Relaxed structures from a DFT study of S substituting for Al at the coincidence interface of RuAl(110) with Ti-terminated TiN(111)

They can include metastable forms and reference structures, such as a clean host or a free molecule. Learned potentials proposed many of the starting structures, and made any amorphous part.

A periodic cell (Al77N63Ru78STi84), relaxed in r2SCAN with the first 68 atoms held:
303
Lattice="-2.9827 8.4365 0 -17.8964 -4.2182 0 0.049 0.2962 22.4024" pbc="T T T"
N -12.57 -0.913 18.349
N -15.535 -0.338 18.343
N -14.607 4.693 18.337
N -14.542 -3.151 18.364
N -17.485 -2.55 18.403
N -9.612 -1.518 18.416
N -18.515 0.248 18.357
N -7.617 0.705 18.439
N -10.617 1.309 18.4
N -13.598 1.882 18.378
N -16.556 2.457 18.387
N -19.497 3.048 18.406
N -8.658 3.514 18.415
N -11.647 4.104 18.364
N -3.623 5.074 18.389
N -6.622 5.694 18.447
N -4.571 7.875 18.431
N -4.587 0.071 18.464
N -2.596 2.283 18.455
N -5.631 2.909 18.454
N -9.627 6.313 18.472
Ti -12.896 -2.577 19.523
Ti -15.791 -1.997 19.533
Ti -11.995 2.434 19.497
Ti -0.883 2.808 19.515
Ti -14.958 3.036 19.514
Ti -12.997 5.222 19.54
Ti -4.922 6.165 19.546
Ti -7.98 -0.923 19.558
Ti -10.929 -0.317 19.562
Ti -13.887 0.222 19.587
Ti -2.849 0.608 19.623
Ti -16.855 0.752 19.596
Ti -5.904 1.201 19.615
Ti -8.972 1.828 19.593
Ti -3.946 3.429 19.582
Ti -17.883 3.623 19.553
Ti -7.011 4.033 19.61
Ti -10.038 4.619 19.611
Ti -1.94 5.539 19.564
Ti -7.95 6.827 19.589
Ti -2.895 8.449 19.572
Ru -15.34 4.634 21.64
Ru -18.453 4.808 21.649
Ru -12.335 0.42 21.672
Ru -9.36 0.365 21.673
Ru -15.378 0.53 21.69
Ru -18.414 0.641 21.697
Ru -0.652 0.641 21.748
Ru -12.19 4.625 21.726
Ru -3.452 4.836 21.716
Ru -6.486 0.363 21.788
Ru -9.165 4.659 21.817
Ru -6.302 4.822 21.774
Al -10.859 -1.746 21.929
Al -13.932 -1.593 21.899
Al -17.003 -1.483 21.92
Ru -3.638 0.549 21.852
Al -13.752 2.548 21.922
Al -10.732 2.527 21.921
Al -16.845 2.63 21.941
Al -7.798 2.546 21.99
Al -4.996 2.647 22.024
Al -2.088 2.718 21.974
Al -19.919 2.755 21.967
Al -10.791 6.669 22.092
Al -4.99 6.977 22.1
Al -7.888 6.814 22.215
Al -16.95 -3.951 1.536
Ru -15.445 -1.877 1.536
Ru -12.425 -1.934 1.527
Al -16.929 0.247 1.516
Al -13.909 0.189 1.501
Al -10.913 0.157 1.518
Ru -15.396 2.309 1.543
Al -16.915 4.435 1.495
Al -13.89 4.382 1.51
Al -2.026 4.485 1.548
Ru -9.429 -1.961 1.603
Ru -18.441 -1.839 1.588
Al -7.96 0.175 1.606
Al -2.043 0.27 1.624
Ru -12.386 2.272 1.557
Ru -9.416 2.278 1.6
Ru -6.463 2.312 1.645
Ru -18.424 2.363 1.562
Ru -3.509 2.357 1.633
Al -10.886 4.366 1.6
Al -4.965 4.454 1.622
Ru -3.506 6.601 1.64
Al -5.016 0.22 1.676
Al -7.902 4.406 1.663
Ru -9.441 6.495 1.736
Ru -6.459 6.568 1.74
Ru -15.416 0.211 3.628
Ru -12.424 0.196 3.634
Ru -18.402 4.442 3.639
Ru -15.412 4.42 3.629
Al -16.917 -1.887 3.68
Al -13.922 -1.902 3.652
Al -10.935 -1.913 3.683
Ru -18.411 0.226 3.658
Ru -9.448 0.195 3.684
Ru -6.476 0.205 3.746
Ru -0.507 0.232 3.695
Al -19.887 2.338 3.726
Al -16.915 2.325 3.662
Al -13.917 2.308 3.665
Al -10.925 2.306 3.705
Al -2.005 2.334 3.743
Ru -12.428 4.406 3.669
Ru -9.44 4.416 3.733
Ru -3.483 4.448 3.71
Ru -3.492 0.226 3.753
Al -7.954 2.314 3.762
Al -4.978 2.328 3.777
Ru -6.454 4.434 3.751
Al -10.958 6.526 3.782
Al -7.955 6.539 3.836
Al -4.962 6.553 3.809
Al -16.899 0.196 5.741
Al -13.927 0.212 5.736
Al -16.904 4.424 5.736
Ru -18.388 -1.917 5.824
Ru -15.414 -1.898 5.767
Ru -12.416 -1.879 5.773
Ru -9.462 -1.878 5.845
Al -10.948 0.228 5.764
Al -7.961 0.227 5.826
Al -1.979 0.204 5.835
Ru -18.392 2.3 5.813
Ru -15.435 2.304 5.77
Ru -12.434 2.323 5.782
Ru -9.456 2.343 5.847
Al -19.87 4.42 5.776
Al -13.93 4.435 5.751
Al -10.962 4.442 5.807
Al -1.989 4.413 5.794
Al -4.978 0.216 5.867
Ru -6.468 2.332 5.891
Ru -3.481 2.31 5.879
Al -7.967 4.441 5.853
Al -4.965 4.428 5.851
Ru -6.461 6.541 5.905
Ru -3.463 6.527 5.868
Ru -9.464 6.552 5.897
Al -13.89 -1.968 7.774
Al -13.969 2.405 7.786
Al -16.849 -1.948 7.894
Al -10.95 -1.852 7.918
Ru -18.365 0.148 7.878
Ru -0.453 0.152 7.927
Ru -12.505 0.264 7.943
Ru -9.474 0.277 7.902
Al -16.908 2.286 7.899
Al -11.003 2.378 7.912
Ru -18.37 4.389 7.894
Ru -15.42 4.437 7.883
Ru -12.469 4.477 7.921
Ru -15.352 0.181 7.959
Ru -6.478 0.249 7.985
Ru -3.456 0.192 7.977
Al -19.851 2.262 7.972
Al -4.966 2.314 8.023
Al -1.948 2.263 7.975
Al -7.992 2.373 8.002
Ru -6.483 4.443 7.966
Ru -3.456 4.387 7.951
Ru -9.502 4.478 7.956
Al -4.947 6.504 8.004
Al -10.974 6.595 8.003
Al -7.977 6.563 8.018
S -13.927 0.23 9.747
Al -16.96 0.057 9.878
Al -10.918 0.371 9.862
Al -19.736 4.338 9.947
Al -1.927 4.293 9.947
Al -16.83 4.397 9.908
Al -14.037 4.499 9.937
Ru -15.172 -1.881 10.043
Al -1.855 0.082 9.992
Al -4.922 0.202 10.015
Al -7.988 0.356 9.982
Al -4.99 4.418 9.97
Al -11.114 4.503 9.997
Al -8.077 4.507 9.985
Ru -12.385 -1.699 10.13
Ru -12.707 2.322 10.07
Ru -18.214 -2.062 10.165
Ru -9.488 -1.778 10.24
Ru -18.379 2.227 10.2
Ru -15.515 2.16 10.154
Ru -9.635 2.445 10.183
Ru -3.419 6.402 10.217
Ru -6.458 6.516 10.223
Ru -9.502 6.626 10.242
Ru -3.383 2.237 10.264
Ru -6.496 2.415 10.271
Ti -13.905 0.228 12.137
Ti -12.944 -2.586 12.309
Ti -16 -1.983 12.279
Ti -11.804 2.425 12.29
Ti -1.041 2.831 12.343
Ti -14.832 3.025 12.318
Ti -17.893 3.63 12.337
Ti -12.867 5.225 12.326
Ti -1.999 5.738 12.349
Ti -4.982 6.303 12.318
Ti -7.951 6.832 12.327
Ti -7.926 -1.067 12.352
Ti -10.883 -0.461 12.373
Ti -3.061 0.616 12.379
Ti -16.907 0.902 12.389
Ti -5.958 1.194 12.389
Ti -8.841 1.827 12.376
Ti -3.952 3.431 12.359
Ti -6.88 4.018 12.398
Ti -9.845 4.62 12.415
Ti -3.058 8.468 12.399
N -14.264 -1.442 13.433
N -12.226 0.738 13.427
N -16.26 -3.66 13.457
N -11.241 -2.088 13.477
N -17.26 -0.816 13.479
N -9.243 0.133 13.498
N -1.368 1.172 13.511
N -15.204 1.356 13.462
N -4.311 1.769 13.548
N -18.22 1.985 13.531
N -10.194 2.948 13.542
N -13.18 3.532 13.49
N -2.339 4.01 13.508
N -16.207 4.145 13.464
N -5.281 4.597 13.524
N -8.24 5.172 13.534
N -11.221 5.744 13.516
N -6.285 -0.472 13.564
N -7.23 2.361 13.574
N -3.323 6.808 13.558
N -6.302 7.393 13.57
Ti -14.59 -3.14 14.64
Ti -15.561 -0.323 14.648
Ti -13.539 1.85 14.631
Ti -17.559 -2.517 14.683
Ti -9.577 -1.546 14.703
Ti -12.588 -0.926 14.655
Ti -18.567 0.302 14.706
Ti -7.616 0.674 14.741
Ti -10.554 1.278 14.694
Ti -2.642 2.297 14.719
Ti -16.543 2.5 14.686
Ti -19.526 3.117 14.706
Ti -11.569 4.086 14.72
Ti -14.569 4.7 14.68
Ti -3.64 5.133 14.715
Ti -6.616 5.709 14.724
Ti -9.577 6.294 14.732
Ti -4.632 7.932 14.747
Ti -4.642 0.084 14.768
Ti -5.606 2.893 14.758
Ti -8.573 3.498 14.761
N -12.908 -2.603 15.904
N -15.881 -2.001 15.916
N -10.925 -0.391 15.93
N -13.903 0.206 15.9
N -16.878 0.805 15.925
N -11.915 2.411 15.927
N -14.892 3.011 15.914
N -17.874 3.627 15.933
N -12.91 5.232 15.936
N -7.934 -0.991 15.98
N -2.971 0.624 15.992
N -5.948 1.224 16.006
N -8.93 1.819 15.977
N -0.975 2.823 15.953
N -3.964 3.43 15.982
N -6.944 4.042 15.997
N -9.927 4.64 15.979
N -1.971 5.638 15.957
N -4.957 6.249 15.986
N -7.935 6.848 16.004
N -2.965 8.454 15.959
Ti -14.214 -1.464 17.136
Ti -13.267 3.557 17.149
Ti -11.241 -2.056 17.171
Ti -17.205 -0.875 17.168
Ti -6.281 -0.45 17.24
Ti -9.282 0.163 17.215
Ti -12.262 0.758 17.174
Ti -1.29 1.141 17.227
Ti -15.221 1.343 17.183
Ti -18.197 1.922 17.199
Ti -7.273 2.355 17.236
Ti -10.273 2.962 17.189
Ti -2.314 3.94 17.207
Ti -16.231 4.163 17.157
Ti -5.304 4.565 17.237
Ti -19.193 4.759 17.192
Ti -11.269 5.779 17.222
Ti -3.27 6.754 17.214
Ti -6.265 7.377 17.245
Ti -4.267 1.754 17.271
Ti -8.295 5.193 17.258

A periodic cell (Al77N63Ru78STi84), relaxed in r2SCAN with the first 68 atoms held:
303
Lattice="-2.9827 8.4365 0 -17.8964 -4.2182 0 0.049 0.2962 22.4024" pbc="T T T"
N -12.57 -0.913 18.349
N -15.535 -0.338 18.343
N -14.607 4.693 18.337
N -14.542 -3.151 18.364
N -17.485 -2.55 18.403
N -9.612 -1.518 18.416
N -18.515 0.248 18.357
N -7.617 0.705 18.439
N -10.617 1.309 18.4
N -13.598 1.882 18.378
N -16.556 2.457 18.387
N -19.497 3.048 18.406
N -8.658 3.514 18.415
N -11.647 4.104 18.364
N -3.623 5.074 18.389
N -6.622 5.694 18.447
N -4.571 7.875 18.431
N -4.587 0.071 18.464
N -2.596 2.283 18.455
N -5.631 2.909 18.454
N -9.627 6.313 18.472
Ti -12.896 -2.577 19.523
Ti -15.791 -1.997 19.533
Ti -11.995 2.434 19.497
Ti -0.883 2.808 19.515
Ti -14.958 3.036 19.514
Ti -12.997 5.222 19.54
Ti -4.922 6.165 19.546
Ti -7.98 -0.923 19.558
Ti -10.929 -0.317 19.562
Ti -13.887 0.222 19.587
Ti -2.849 0.608 19.623
Ti -16.855 0.752 19.596
Ti -5.904 1.201 19.615
Ti -8.972 1.828 19.593
Ti -3.946 3.429 19.582
Ti -17.883 3.623 19.553
Ti -7.011 4.033 19.61
Ti -10.038 4.619 19.611
Ti -1.94 5.539 19.564
Ti -7.95 6.827 19.589
Ti -2.895 8.449 19.572
Ru -15.34 4.634 21.64
Ru -18.453 4.808 21.649
Ru -12.335 0.42 21.672
Ru -9.36 0.365 21.673
Ru -15.378 0.53 21.69
Ru -18.414 0.641 21.697
Ru -0.652 0.641 21.748
Ru -12.19 4.625 21.726
Ru -3.452 4.836 21.716
Ru -6.486 0.363 21.788
Ru -9.165 4.659 21.817
Ru -6.302 4.822 21.774
Al -10.859 -1.746 21.929
Al -13.932 -1.593 21.899
Al -17.003 -1.483 21.92
Ru -3.638 0.549 21.852
Al -13.752 2.548 21.922
Al -10.732 2.527 21.921
Al -16.845 2.63 21.941
Al -7.798 2.546 21.99
Al -4.996 2.647 22.024
Al -2.088 2.718 21.974
Al -19.919 2.755 21.967
Al -10.791 6.669 22.092
Al -4.99 6.977 22.1
Al -7.888 6.814 22.215
Al -16.952 -3.967 1.536
Ru -12.424 -1.953 1.525
Ru -15.446 -1.896 1.535
Al -10.908 0.139 1.513
Al -16.93 0.231 1.514
Al -13.906 0.172 1.5
Ru -15.398 2.29 1.542
Al -16.916 4.419 1.491
Al -13.888 4.363 1.507
Al -2.029 4.468 1.547
Ru -9.429 -1.982 1.6
Ru -18.441 -1.857 1.59
Al -7.959 0.155 1.607
Al -2.043 0.253 1.625
Ru -18.424 2.344 1.563
Ru -12.383 2.252 1.554
Ru -9.414 2.258 1.598
Ru -6.461 2.291 1.644
Ru -3.508 2.337 1.634
Al -10.883 4.347 1.599
Al -4.965 4.435 1.624
Ru -3.507 6.582 1.64
Al -5.014 0.201 1.678
Al -7.901 4.387 1.664
Ru -9.438 6.473 1.732
Ru -6.458 6.547 1.74
Al -13.925 -1.937 3.643
Ru -15.417 0.175 3.622
Ru -12.416 0.158 3.629
Ru -18.404 4.406 3.635
Ru -15.413 4.386 3.622
Al -10.934 -1.953 3.68
Al -16.917 -1.922 3.685
Ru -18.415 0.193 3.653
Ru -9.447 0.156 3.682
Ru -6.471 0.168 3.745
Ru -0.508 0.2 3.697
Al -19.892 2.303 3.726
Al -16.912 2.289 3.665
Al -13.917 2.272 3.658
Al -10.924 2.267 3.707
Al -2.006 2.3 3.744
Ru -12.425 4.369 3.666
Ru -9.437 4.373 3.733
Ru -3.484 4.414 3.714
Ru -3.49 0.191 3.755
Al -7.949 2.275 3.756
Al -4.976 2.293 3.78
Ru -6.452 4.398 3.754
Al -10.946 6.485 3.772
Al -7.953 6.499 3.835
Al -4.963 6.516 3.812
Al -16.916 0.15 5.72
Al -13.907 0.16 5.715
Al -16.903 4.372 5.734
Al -13.926 4.379 5.747
Ru -18.392 -1.966 5.827
Ru -15.404 -1.959 5.767
Ru -12.43 -1.937 5.76
Ru -9.443 -1.928 5.825
Al -10.938 0.17 5.774
Al -7.955 0.167 5.823
Al -1.983 0.155 5.841
Ru -18.398 2.256 5.808
Ru -15.425 2.261 5.769
Ru -12.45 2.264 5.779
Ru -9.442 2.267 5.84
Al -19.874 4.372 5.777
Al -10.955 4.383 5.803
Al -1.988 4.367 5.8
Al -4.973 0.163 5.867
Ru -6.466 2.277 5.89
Ru -3.478 2.263 5.882
Al -7.966 4.381 5.855
Al -4.97 4.377 5.858
Ru -9.455 6.492 5.897
Ru -6.461 6.488 5.91
Ru -3.466 6.478 5.872
Al -13.871 -1.955 7.832
Al -10.943 -2.01 7.811
Ru -15.408 0.12 7.795
Al -11.003 2.353 7.831
Al -16.854 -2.017 7.901
Ru -18.372 0.089 7.889
Ru -0.46 0.096 7.931
Al -16.916 2.225 7.897
Al -13.971 2.267 7.857
Ru -18.369 4.334 7.882
Ru -15.425 4.362 7.869
Ru -12.464 4.393 7.918
Ru -3.462 0.133 7.986
Ru -12.353 0.206 7.963
Ru -9.481 0.194 8.001
Ru -6.477 0.181 7.977
Al -19.852 2.205 7.974
Al -1.953 2.206 7.988
Al -7.999 2.288 7.998
Al -4.97 2.257 8.02
Ru -3.462 4.333 7.954
Ru -9.495 4.379 7.972
Ru -6.499 4.374 7.982
Al -4.958 6.444 8.009
Al -10.953 6.503 7.977
Al -7.98 6.488 8.026
Al -16.854 -0.018 9.845
S -10.881 0.012 9.767
Al -14.013 0.159 9.757
Al -19.745 4.253 9.944
Al -16.824 4.32 9.898
Al -14.022 4.422 9.918
Al -1.866 0.027 9.999
Al -4.933 0.14 10.022
Al -7.875 0.272 10.011
Al -1.93 4.236 9.953
Al -11.091 4.378 9.991
Al -8.119 4.365 10.014
Al -5.001 4.365 9.974
Ru -15.189 -2.035 10.074
Ru -12.325 -1.807 10.071
Ru -12.7 2.308 10.136
Ru -18.214 -2.11 10.181
Ru -9.447 -1.838 10.177
Ru -18.383 2.138 10.2
Ru -9.811 2.137 10.158
Ru -15.547 2.155 10.163
Ru -3.43 6.348 10.217
Ru -6.477 6.448 10.228
Ru -3.405 2.192 10.27
Ru -6.515 2.36 10.261
Ru -9.502 6.506 10.252
Ti -10.875 -0.349 12.221
Ti -12.953 -2.558 12.3
Ti -16.004 -1.977 12.293
Ti -8.836 1.868 12.341
Ti -11.836 2.483 12.329
Ti -1.034 2.835 12.346
Ti -14.841 3.043 12.307
Ti -17.905 3.644 12.341
Ti -12.892 5.268 12.314
Ti -2.001 5.744 12.34
Ti -4.984 6.304 12.317
Ti -7.95 6.833 12.332
Ti -7.921 -1.047 12.374
Ti -13.917 0.263 12.354
Ti -3.059 0.62 12.378
Ti -16.919 0.914 12.374
Ti -5.945 1.214 12.4
Ti -3.945 3.441 12.367
Ti -6.875 4.038 12.419
Ti -9.853 4.643 12.407
Ti -3.065 8.475 12.398
N -11.244 -2.036 13.44
N -12.217 0.769 13.431
N -16.265 -3.649 13.462
N -14.27 -1.431 13.453
N -17.267 -0.805 13.488
N -9.246 0.168 13.472
N -1.368 1.177 13.514
N -15.226 1.385 13.485
N -18.22 1.995 13.531
N -10.192 2.974 13.543
N -13.195 3.569 13.5
N -2.334 4.015 13.508
N -16.216 4.172 13.452
N -5.276 4.604 13.532
N -8.242 5.183 13.541
N -11.232 5.766 13.508
N -6.286 -0.457 13.56
N -4.303 1.776 13.556
N -7.227 2.374 13.578
N -3.324 6.815 13.558
N -6.303 7.397 13.573
Ti -14.587 -3.117 14.643
Ti -17.563 -2.511 14.687
Ti -9.6 -1.515 14.674
Ti -12.561 -0.91 14.652
Ti -15.576 -0.31 14.676
Ti -18.569 0.314 14.704
Ti -7.609 0.693 14.739
Ti -10.567 1.287 14.668
Ti -13.553 1.886 14.67
Ti -2.641 2.301 14.725
Ti -16.535 2.511 14.68
Ti -19.527 3.126 14.709
Ti -11.572 4.12 14.728
Ti -14.572 4.719 14.659
Ti -3.638 5.139 14.715
Ti -6.612 5.716 14.733
Ti -9.583 6.307 14.733
Ti -4.635 7.937 14.749
Ti -4.646 0.088 14.77
Ti -5.601 2.903 14.765
Ti -8.573 3.508 14.763
N -12.905 -2.589 15.902
N -15.884 -1.996 15.924
N -10.924 -0.377 15.921
N -13.902 0.216 15.91
N -16.882 0.817 15.93
N -11.912 2.425 15.931
N -14.896 3.032 15.915
N -17.877 3.635 15.933
N -12.914 5.254 15.928
N -7.94 -0.98 15.974
N -2.971 0.627 15.994
N -5.951 1.228 16.007
N -8.933 1.828 15.972
N -0.977 2.828 15.956
N -3.961 3.436 15.985
N -6.945 4.047 16.001
N -9.929 4.649 15.979
N -1.97 5.644 15.959
N -4.957 6.253 15.988
N -7.937 6.853 16.005
N -2.965 8.457 15.96
Ti -14.213 -1.459 17.145
Ti -13.268 3.564 17.149
Ti -11.241 -2.052 17.162
Ti -17.207 -0.873 17.169
Ti -6.283 -0.447 17.244
Ti -9.282 0.167 17.205
Ti -12.26 0.763 17.178
Ti -1.29 1.142 17.23
Ti -15.222 1.351 17.19
Ti -18.198 1.925 17.2
Ti -7.272 2.358 17.239
Ti -10.276 2.966 17.188
Ti -2.313 3.943 17.208
Ti -16.231 4.167 17.154
Ti -5.304 4.567 17.239
Ti -19.193 4.763 17.193
Ti -11.27 5.787 17.223
Ti -3.27 6.756 17.212
Ti -6.265 7.381 17.248
Ti -4.268 1.755 17.27
Ti -8.299 5.196 17.257

A periodic cell (Al77N63Ru78STi84), relaxed in r2SCAN with the first 68 atoms held:
303
Lattice="-2.9827 8.4365 0 -17.8964 -4.2182 0 0.049 0.2962 22.4024" pbc="T T T"
N -12.57 -0.913 18.349
N -15.535 -0.338 18.343
N -14.607 4.693 18.337
N -14.542 -3.151 18.364
N -17.485 -2.55 18.403
N -9.612 -1.518 18.416
N -18.515 0.248 18.357
N -7.617 0.705 18.439
N -10.617 1.309 18.4
N -13.598 1.882 18.378
N -16.556 2.457 18.387
N -19.497 3.048 18.406
N -8.658 3.514 18.415
N -11.647 4.104 18.364
N -3.623 5.074 18.389
N -6.622 5.694 18.447
N -4.571 7.875 18.431
N -4.587 0.071 18.464
N -2.596 2.283 18.455
N -5.631 2.909 18.454
N -9.627 6.313 18.472
Ti -12.896 -2.577 19.523
Ti -15.791 -1.997 19.533
Ti -11.995 2.434 19.497
Ti -0.883 2.808 19.515
Ti -14.958 3.036 19.514
Ti -12.997 5.222 19.54
Ti -4.922 6.165 19.546
Ti -7.98 -0.923 19.558
Ti -10.929 -0.317 19.562
Ti -13.887 0.222 19.587
Ti -2.849 0.608 19.623
Ti -16.855 0.752 19.596
Ti -5.904 1.201 19.615
Ti -8.972 1.828 19.593
Ti -3.946 3.429 19.582
Ti -17.883 3.623 19.553
Ti -7.011 4.033 19.61
Ti -10.038 4.619 19.611
Ti -1.94 5.539 19.564
Ti -7.95 6.827 19.589
Ti -2.895 8.449 19.572
Ru -15.34 4.634 21.64
Ru -18.453 4.808 21.649
Ru -12.335 0.42 21.672
Ru -9.36 0.365 21.673
Ru -15.378 0.53 21.69
Ru -18.414 0.641 21.697
Ru -0.652 0.641 21.748
Ru -12.19 4.625 21.726
Ru -3.452 4.836 21.716
Ru -6.486 0.363 21.788
Ru -9.165 4.659 21.817
Ru -6.302 4.822 21.774
Al -10.859 -1.746 21.929
Al -13.932 -1.593 21.899
Al -17.003 -1.483 21.92
Ru -3.638 0.549 21.852
Al -13.752 2.548 21.922
Al -10.732 2.527 21.921
Al -16.845 2.63 21.941
Al -7.798 2.546 21.99
Al -4.996 2.647 22.024
Al -2.088 2.718 21.974
Al -19.919 2.755 21.967
Al -10.791 6.669 22.092
Al -4.99 6.977 22.1
Al -7.888 6.814 22.215
Al -16.955 -3.93 1.535
Ru -15.448 -1.856 1.534
Ru -12.424 -1.913 1.527
Al -13.912 0.207 1.501
Al -10.911 0.176 1.517
Al -16.934 0.267 1.512
Ru -15.398 2.33 1.54
Al -13.89 4.4 1.507
Al -16.918 4.456 1.493
Al -2.029 4.506 1.548
Ru -9.43 -1.94 1.603
Ru -18.444 -1.816 1.585
Al -7.958 0.195 1.605
Al -2.045 0.291 1.624
Ru -12.385 2.292 1.557
Ru -9.417 2.299 1.602
Ru -6.465 2.335 1.646
Ru -18.425 2.386 1.557
Ru -3.513 2.38 1.631
Al -10.886 4.385 1.601
Al -4.968 4.475 1.621
Ru -3.511 6.624 1.636
Al -5.017 0.241 1.678
Al -7.904 4.426 1.664
Ru -9.441 6.516 1.736
Ru -6.462 6.59 1.74
Al -13.923 -1.862 3.645
Ru -12.424 0.235 3.628
Ru -15.425 0.254 3.622
Ru -18.407 4.483 3.635
Ru -15.413 4.458 3.622
Al -10.939 -1.874 3.688
Al -16.921 -1.843 3.683
Ru -9.445 0.232 3.681
Ru -18.414 0.27 3.654
Ru -0.512 0.28 3.694
Al -13.914 2.347 3.656
Al -10.926 2.344 3.711
Al -19.901 2.383 3.714
Al -16.919 2.368 3.657
Al -2.013 2.378 3.735
Ru -12.428 4.446 3.667
Ru -9.441 4.452 3.737
Ru -3.491 4.489 3.708
Ru -6.478 0.243 3.75
Ru -3.496 0.266 3.754
Al -7.954 2.351 3.764
Al -4.981 2.366 3.779
Ru -6.458 4.472 3.753
Al -10.955 6.564 3.782
Al -7.957 6.58 3.839
Al -4.966 6.598 3.808
Al -16.917 0.261 5.749
Al -13.946 0.27 5.713
Al -10.932 0.277 5.747
Al -16.91 4.487 5.73
Ru -18.407 -1.834 5.817
Ru -15.401 -1.832 5.763
Ru -12.429 -1.831 5.774
Ru -9.458 -1.83 5.842
Al -7.967 0.277 5.837
Al -1.982 0.271 5.837
Ru -18.414 2.36 5.791
Ru -15.424 2.368 5.753
Ru -12.445 2.388 5.783
Al -19.882 4.487 5.772
Al -13.932 4.491 5.75
Al -10.96 4.494 5.81
Al -4.972 4.486 5.85
Al -1.999 4.48 5.788
Al -4.977 0.272 5.871
Ru -9.454 2.395 5.853
Ru -6.474 2.384 5.895
Ru -3.485 2.371 5.878
Al -7.965 4.495 5.858
Ru -9.465 6.606 5.9
Ru -6.463 6.599 5.908
Ru -3.476 6.595 5.868
Al -16.852 -1.914 7.81
Al -13.895 -1.823 7.847
Ru -12.456 0.321 7.797
Al -13.989 2.4 7.842
Al -16.917 2.453 7.79
Al -10.942 -1.787 7.918
Ru -9.472 0.339 7.925
Ru -0.463 0.263 7.946
Al -19.877 2.368 7.945
Al -10.999 2.448 7.922
Ru -18.378 4.481 7.89
Ru -15.416 4.52 7.868
Ru -12.472 4.534 7.915
Ru -3.458 4.466 7.944
Al -7.993 -1.78 8.006
Ru -18.369 0.244 7.98
Ru -15.51 0.248 7.952
Ru -6.475 0.308 7.987
Ru -3.448 0.267 7.985
Al -7.988 2.432 8.015
Al -4.963 2.381 8.019
Al -1.946 2.357 7.977
Ru -9.495 4.54 7.957
Ru -6.477 4.507 7.974
Al -7.967 6.628 8.021
Al -4.946 6.588 8.01
Al -13.878 0.307 9.753
S -16.989 0.457 9.755
Al -11.026 0.458 9.846
Al -19.768 4.491 9.944
Al -16.849 4.484 9.888
Al -14.048 4.574 9.933
Al -1.829 0.234 10.007
Al -4.914 0.256 10.016
Al -7.976 0.415 9.996
Al -2.046 4.384 9.985
Al -4.972 4.496 9.976
Al -11.097 4.586 9.989
Al -8.067 4.569 9.988
Ru -15.187 -1.854 10.102
Ru -18.051 -1.723 10.128
Ru -12.35 -1.682 10.149
Ru -15.558 2.289 10.075
Ru -12.682 2.476 10.105
Ru -9.484 -1.695 10.249
Ru -18.423 2.297 10.153
Ru -9.625 2.498 10.197
Ru -3.424 6.545 10.214
Ru -6.441 6.587 10.227
Ru -9.491 6.686 10.237
Ru -3.373 2.289 10.255
Ru -6.464 2.476 10.279
Ti -16.936 0.771 12.193
Ti -12.935 -2.606 12.303
Ti -15.972 -2.034 12.316
Ti -7.933 -1.066 12.345
Ti -11.797 2.426 12.307
Ti -1.069 2.79 12.316
Ti -14.819 2.991 12.297
Ti -17.875 3.591 12.322
Ti -12.859 5.212 12.328
Ti -4.981 6.3 12.324
Ti -7.954 6.833 12.324
Ti -10.877 -0.476 12.361
Ti -13.871 0.196 12.353
Ti -3.078 0.6 12.399
Ti -5.974 1.185 12.39
Ti -8.848 1.821 12.381
Ti -3.964 3.42 12.371
Ti -6.882 4.011 12.393
Ti -9.842 4.615 12.42
Ti -1.992 5.706 12.375
Ti -3.046 8.441 12.406
N -12.203 0.728 13.448
N -15.227 1.324 13.435
N -16.196 4.111 13.448
N -11.232 -2.102 13.482
N -14.255 -1.479 13.466
N -17.261 -0.858 13.469
N -9.244 0.125 13.507
N -1.368 1.147 13.508
N -18.194 1.939 13.487
N -13.18 3.527 13.496
N -2.335 3.986 13.508
N -5.286 4.59 13.529
N -19.225 4.735 13.465
N -8.24 5.169 13.536
N -11.22 5.74 13.515
N -6.287 -0.475 13.569
N -4.323 1.76 13.551
N -7.236 2.357 13.575
N -10.191 2.945 13.552
N -3.317 6.786 13.559
N -6.305 7.383 13.576
Ti -14.577 -3.162 14.648
Ti -16.527 2.447 14.639
Ti -17.565 -2.548 14.682
Ti -9.571 -1.556 14.704
Ti -12.568 -0.947 14.682
Ti -15.572 -0.334 14.657
Ti -18.558 0.273 14.677
Ti -7.617 0.67 14.745
Ti -10.574 1.266 14.694
Ti -13.528 1.853 14.661
Ti -2.639 2.284 14.718
Ti -19.526 3.096 14.707
Ti -11.565 4.085 14.724
Ti -14.566 4.679 14.675
Ti -3.64 5.122 14.724
Ti -6.615 5.706 14.723
Ti -9.579 6.291 14.731
Ti -4.627 7.918 14.746
Ti -4.641 0.079 14.775
Ti -5.61 2.885 14.758
Ti -8.574 3.493 14.766
N -12.904 -2.619 15.909
N -15.882 -2.017 15.918
N -10.919 -0.397 15.938
N -13.905 0.196 15.907
N -16.879 0.792 15.911
N -11.913 2.408 15.935
N -14.899 2.997 15.906
N -17.867 3.605 15.924
N -12.91 5.227 15.937
N -7.934 -0.994 15.982
N -2.971 0.616 15.994
N -5.951 1.221 16.008
N -8.927 1.817 15.98
N -0.973 2.811 15.95
N -3.963 3.423 15.983
N -6.945 4.038 16
N -9.926 4.638 15.981
N -1.964 5.621 15.953
N -4.956 6.24 15.989
N -7.937 6.844 16.007
N -2.958 8.438 15.96
Ti -14.213 -1.472 17.145
Ti -13.265 3.553 17.147
Ti -11.241 -2.062 17.172
Ti -17.205 -0.881 17.16
Ti -6.282 -0.452 17.24
Ti -9.281 0.162 17.215
Ti -12.262 0.754 17.184
Ti -1.29 1.136 17.226
Ti -15.222 1.34 17.183
Ti -18.194 1.915 17.188
Ti -7.27 2.354 17.243
Ti -10.274 2.96 17.189
Ti -2.311 3.938 17.207
Ti -16.23 4.154 17.154
Ti -5.305 4.562 17.238
Ti -19.193 4.753 17.195
Ti -11.267 5.778 17.224
Ti -3.268 6.751 17.213
Ti -6.265 7.374 17.248
Ti -4.268 1.753 17.273
Ti -8.296 5.192 17.259
